Relaxed structures: Pna21 MgGeN2(010) on Pmc21 AlInN2(100) [wurtzite (11-20)]

1 cell of MgGeN2(010) on 1 of AlInN2(100), with [001] along [001]; the film is strained by +5.0% and +4.0% in the plane and −2.8% along its normal. The learned potential PET-MAD placed the film on the substrate, for up to three pairs of terminations. DFT then relaxed up to 6 Å on each side of the interface, with the rest of the substrate held and the rest of the film rigid, and the same atoms of each slab alone.

The interface (12 Al, 12 Ge, 12 In, 12 Mg and 48 N atoms), relaxed in r2SCAN+rVV10:
96
Lattice="5.3682 0 0 0 5.7621 0 0 0 50.4" pbc="T T F"
In 2.756 0.914 6.641
N 4.811 1.071 6.599
N 2.125 4.695 6.601
In 0.07 4.851 6.638
N 1.869 2.113 8.144
N 4.555 3.653 8.143
Al 5.357 1.951 8.16
Al 2.674 3.813 8.16
In 2.675 1.01 9.823
N 4.859 1.095 9.826
N 2.175 4.669 9.828
In 5.359 4.753 9.824
Al 0.011 1.957 11.459
N 1.888 2.109 11.459
N 4.572 3.653 11.459
Al 2.695 3.805 11.459
In 2.688 1.014 13.103
N 4.87 1.093 13.103
In 0.004 4.748 13.103
N 2.185 4.669 13.103
Al 0.011 1.957 14.747
N 1.888 2.109 14.747
N 4.572 3.653 14.747
Al 2.695 3.805 14.747
In 2.688 1.014 16.391
N 4.87 1.093 16.391
In 0.004 4.748 16.391
N 2.185 4.669 16.391
Al 0.011 1.957 18.035
N 1.888 2.109 18.035
N 4.572 3.653 18.035
Al 2.695 3.805 18.035
In 2.688 1.014 19.679
N 4.87 1.093 19.679
In 0.004 4.748 19.679
N 2.185 4.669 19.679
Al 0.008 1.961 21.321
N 1.892 2.097 21.34
N 4.579 3.66 21.321
Al 2.7 3.8 21.309
N 2.173 4.66 22.92
In 2.672 1.004 22.988
N 4.861 1.104 22.962
In 5.362 4.753 22.988
Al 5.308 1.997 24.594
N 4.567 3.692 24.637
Al 2.7 3.872 24.582
N 1.904 2.063 24.737
N 2.087 4.962 26.014
Ge 2.596 0.976 26.149
N 4.558 1.089 26.153
Mg 5.319 4.799 26.174
N 1.863 1.815 27.643
Ge 5.338 1.855 27.725
Mg 2.617 3.797 27.7
N 4.773 3.661 27.87
N 4.767 0.781 29.181
Mg 2.612 0.9 29.347
Ge 5.334 4.72 29.329
N 1.856 4.684 29.438
N 4.538 3.943 30.828
Mg 5.293 1.957 30.91
Ge 2.646 3.893 30.931
N 2.088 2.067 31.034
N 2.089 4.949 32.417
Ge 2.646 1.013 32.52
Mg 5.293 4.839 32.542
N 4.542 1.063 32.633
N 1.856 1.793 34.025
Ge 5.328 1.843 34.137
Mg 2.611 3.779 34.115
N 4.77 3.668 34.242
N 4.77 0.787 35.622
Mg 2.61 0.897 35.747
Ge 5.328 4.724 35.726
N 1.857 4.673 35.835
N 4.543 3.943 37.231
Mg 5.293 1.957 37.32
Ge 2.646 3.893 37.341
N 2.088 2.067 37.444
N 2.089 4.949 38.827
Ge 2.646 1.013 38.93
N 4.542 1.063 39.043
Mg 5.293 4.839 38.952
N 1.859 1.785 40.438
Ge 5.335 1.838 40.543
Mg 2.6 3.778 40.474
N 4.779 3.67 40.637
N 4.78 0.784 42.043
Ge 5.304 4.726 42.142
Mg 2.622 0.859 42.22
N 1.832 4.7 42.26
Ge 2.717 3.571 43.409
N 4.486 3.863 43.565
Mg 0.033 2.016 43.652
N 2.034 2.023 43.813

The strained slab of Pna21 MgGeN2(010) alone (12 Ge, 12 Mg and 24 N atoms), relaxed in r2SCAN+rVV10:
48
Lattice="5.3682 0 0 0 5.7621 0 0 0 32" pbc="T T F"
N 2.025 4.903 7.123
Mg 0.021 4.886 7.269
N 4.486 0.972 7.377
Ge 2.713 0.69 7.523
N 1.835 1.825 8.677
Mg 2.621 3.745 8.71
Ge 5.308 1.842 8.791
N 4.774 3.663 8.888
N 4.784 0.788 10.302
Mg 2.606 0.895 10.448
Ge 5.337 4.72 10.384
N 1.864 4.665 10.495
N 4.543 3.937 11.885
Mg 5.297 1.957 11.98
Ge 2.65 3.893 12.001
N 2.092 2.067 12.104
N 2.093 4.949 13.487
Ge 2.65 1.013 13.591
Mg 5.297 4.839 13.613
N 4.546 1.063 13.703
N 1.86 1.793 15.095
Ge 5.332 1.843 15.207
Mg 2.615 3.779 15.185
N 4.774 3.668 15.312
N 4.774 0.787 16.692
Mg 2.614 0.897 16.818
Ge 5.332 4.724 16.796
N 1.861 4.673 16.906
N 4.547 3.943 18.301
Mg 5.297 1.957 18.39
Ge 2.65 3.893 18.411
N 2.092 2.067 18.514
N 2.093 4.949 19.897
Ge 2.65 1.013 20.001
Mg 5.297 4.839 20.023
N 4.546 1.063 20.113
N 1.863 1.785 21.509
Mg 2.604 3.778 21.544
Ge 5.34 1.838 21.613
N 4.783 3.671 21.707
N 4.785 0.784 23.114
Ge 5.309 4.726 23.212
Mg 2.626 0.859 23.29
N 1.836 4.701 23.33
Ge 2.721 3.571 24.479
N 4.49 3.863 24.635
Mg 0.037 2.017 24.722
N 2.038 2.023 24.884

The interface (12 Al, 12 Ge, 12 In, 12 Mg and 48 N atoms), relaxed in r2SCAN+rVV10:
96
Lattice="5.3682 0 0 0 5.7621 0 0 0 50.4" pbc="T T F"
In 2.756 0.914 6.641
N 4.811 1.071 6.599
N 2.125 4.695 6.601
In 0.07 4.851 6.638
N 1.869 2.113 8.145
N 4.555 3.653 8.144
Al 5.357 1.951 8.16
Al 2.674 3.813 8.161
In 2.675 1.01 9.823
N 4.859 1.095 9.827
N 2.175 4.669 9.828
In 5.359 4.753 9.824
Al 0.011 1.957 11.46
N 1.888 2.109 11.46
N 4.572 3.653 11.46
Al 2.695 3.805 11.46
In 2.688 1.014 13.104
N 4.87 1.093 13.104
In 0.004 4.748 13.104
N 2.185 4.669 13.104
Al 0.011 1.957 14.748
N 1.888 2.109 14.748
N 4.572 3.653 14.748
Al 2.695 3.805 14.748
In 2.688 1.014 16.392
N 4.87 1.093 16.392
In 0.004 4.748 16.392
N 2.185 4.669 16.392
Al 0.011 1.957 18.036
N 1.888 2.109 18.036
N 4.572 3.653 18.036
Al 2.695 3.805 18.036
In 2.688 1.014 19.68
N 4.87 1.093 19.68
In 0.004 4.748 19.68
N 2.185 4.669 19.68
Al 0.015 1.963 21.32
N 1.893 2.1 21.322
N 4.579 3.664 21.34
Al 2.695 3.801 21.31
N 2.181 4.669 22.92
In 2.664 1.016 22.996
N 4.852 1.116 22.962
In 0.001 4.768 22.98
Al 0.023 1.938 24.596
N 1.886 2.098 24.641
Al 2.612 3.81 24.583
N 4.58 3.744 24.735
N 1.87 4.755 26.024
N 4.793 0.863 26.147
Mg 2.589 0.926 26.163
Ge 0.025 4.728 26.153
N 4.777 3.723 27.638
Ge 5.333 1.899 27.713
Mg 2.609 3.83 27.727
N 1.845 1.848 27.87
N 4.533 1.088 29.189
Ge 2.637 1.043 29.345
Mg 5.305 4.875 29.325
N 2.093 4.981 29.448
N 2.098 2.094 30.829
Mg 5.295 1.984 30.942
Ge 2.648 3.92 30.92
N 4.544 3.97 31.033
N 1.859 4.7 32.425
Mg 2.613 0.924 32.515
Ge 5.331 4.75 32.537
N 4.773 0.813 32.642
N 4.773 3.694 34.022
Ge 5.331 1.869 34.126
Mg 2.613 3.804 34.147
N 1.859 1.818 34.235
N 4.545 1.088 35.631
Ge 2.649 1.038 35.741
Mg 5.295 4.864 35.72
N 2.091 4.975 35.844
N 2.091 2.094 37.227
Ge 2.648 3.92 37.33
Mg 5.295 1.984 37.352
N 4.544 3.97 37.443
N 1.859 4.7 38.835
Mg 2.613 0.924 38.925
Ge 5.331 4.75 38.947
N 4.773 0.813 39.051
N 4.785 3.7 40.434
Ge 5.335 1.865 40.53
Mg 2.609 3.786 40.514
N 1.861 1.796 40.641
N 4.548 1.089 42.053
Ge 2.66 1.031 42.169
Mg 5.317 4.888 42.187
N 2.071 4.985 42.292
Ge 2.867 3.75 43.435
N 2.041 2.133 43.55
Mg 0.018 2.145 43.656
N 4.547 3.942 43.814

The strained slab of Pna21 MgGeN2(010) alone (12 Ge, 12 Mg and 24 N atoms), relaxed in r2SCAN+rVV10:
48
Lattice="5.3682 0 0 0 5.7621 0 0 0 32" pbc="T T F"
N 1.866 4.727 7.114
Mg 2.699 0.766 7.272
N 4.719 0.765 7.4
Ge 0.184 4.909 7.495
N 4.755 3.675 8.644
Mg 2.637 3.781 8.737
Ge 5.346 1.871 8.768
N 1.869 1.82 8.88
N 4.554 1.106 10.3
Ge 2.659 1.039 10.398
Mg 5.301 4.879 10.411
N 2.107 4.968 10.5
N 2.096 2.094 11.879
Mg 5.298 1.984 12.009
Ge 2.651 3.92 11.987
N 4.547 3.97 12.1
N 1.862 4.7 13.492
Mg 2.616 0.923 13.582
Ge 5.334 4.75 13.604
N 4.776 0.813 13.708
N 4.776 3.694 15.089
Ge 5.334 1.869 15.193
Mg 2.616 3.804 15.214
N 1.863 1.818 15.302
N 4.548 1.088 16.698
Ge 2.652 1.038 16.808
Mg 5.298 4.864 16.787
N 2.094 4.975 16.911
N 2.094 2.094 18.294
Mg 5.298 1.984 18.419
Ge 2.651 3.92 18.397
N 4.547 3.97 18.51
N 1.862 4.7 19.902
Mg 2.616 0.923 19.992
Ge 5.334 4.75 20.014
N 4.776 0.813 20.118
N 4.788 3.7 21.501
Ge 5.338 1.865 21.597
Mg 2.612 3.786 21.581
N 1.864 1.796 21.708
N 4.551 1.088 23.12
Ge 2.663 1.031 23.236
Mg 5.32 4.888 23.254
N 2.074 4.985 23.359
Ge 2.87 3.75 24.502
N 2.044 2.133 24.617
Mg 0.021 2.145 24.723
N 4.55 3.942 24.88

The interface (12 Al, 12 Ge, 12 In, 12 Mg and 48 N atoms), relaxed in r2SCAN+rVV10:
96
Lattice="5.3682 0 0 0 5.7621 0 0 0 51.2" pbc="T T F"
N 1.823 2.096 6.868
N 4.508 3.668 6.867
Al 0.074 2.176 7.182
Al 2.759 3.588 7.182
In 2.658 0.976 8.453
In 5.342 4.79 8.454
N 4.833 1.093 8.575
N 2.15 4.671 8.575
Al 0.015 1.969 10.211
N 1.902 2.084 10.163
N 4.587 3.679 10.162
Al 2.7 3.794 10.211
In 2.688 1.014 11.824
N 4.87 1.093 11.824
In 0.004 4.748 11.824
N 2.185 4.669 11.824
Al 0.011 1.957 13.468
N 1.888 2.109 13.468
N 4.572 3.653 13.468
Al 2.695 3.805 13.468
In 2.688 1.014 15.112
N 4.87 1.093 15.112
In 0.004 4.748 15.112
N 2.185 4.669 15.112
Al 0.011 1.957 16.756
N 1.888 2.109 16.756
N 4.572 3.653 16.756
Al 2.695 3.805 16.756
In 2.688 1.014 18.4
N 4.87 1.093 18.4
In 0.004 4.748 18.4
N 2.185 4.669 18.4
Al 0.011 1.957 20.044
N 1.888 2.109 20.044
N 4.572 3.653 20.044
Al 2.695 3.805 20.044
In 2.687 1.005 21.686
N 4.861 1.083 21.654
N 2.176 4.662 21.697
In 5.361 4.746 21.697
Al 5.367 1.932 23.304
N 1.879 2.089 23.331
N 4.566 3.64 23.349
Al 2.689 3.775 23.32
N 4.828 1.048 24.856
In 2.682 1.021 24.999
N 2.16 4.641 24.981
In 5.332 4.765 24.985
Mg 5.333 1.914 26.666
N 2.045 2.091 26.716
Ge 2.617 3.82 26.652
N 4.523 3.91 26.797
N 1.849 4.734 28.094
Mg 2.621 0.914 28.279
Ge 5.332 4.739 28.277
N 4.763 0.782 28.381
N 4.775 3.675 29.74
Mg 2.601 3.797 29.848
Ge 5.33 1.848 29.852
N 1.848 1.816 29.982
N 4.534 1.068 31.35
Mg 5.29 4.846 31.443
Ge 2.643 1.02 31.464
N 2.085 4.956 31.567
N 2.086 2.076 32.95
Mg 5.29 1.966 33.076
Ge 2.643 3.902 33.054
N 4.539 3.952 33.166
Mg 2.608 0.905 34.648
N 1.853 4.682 34.558
Ge 5.325 4.732 34.671
N 4.767 0.795 34.775
N 4.767 3.676 36.155
Ge 5.325 1.851 36.259
Mg 2.607 3.786 36.281
N 1.854 1.8 36.369
N 4.54 1.07 37.764
Ge 2.643 1.02 37.874
Mg 5.29 4.846 37.853
N 2.085 4.956 37.977
N 2.086 2.076 39.36
Mg 5.29 1.966 39.486
Ge 2.643 3.902 39.464
N 4.539 3.952 39.576
Mg 2.597 0.905 41.008
N 1.856 4.674 40.972
Ge 5.332 4.727 41.076
N 4.776 0.797 41.17
N 4.777 3.673 42.577
Ge 5.301 1.853 42.675
N 1.829 1.827 42.793
Mg 2.619 3.748 42.753
Ge 2.714 0.698 43.942
N 4.483 0.99 44.098
Mg 0.03 4.905 44.185
N 2.03 4.912 44.346
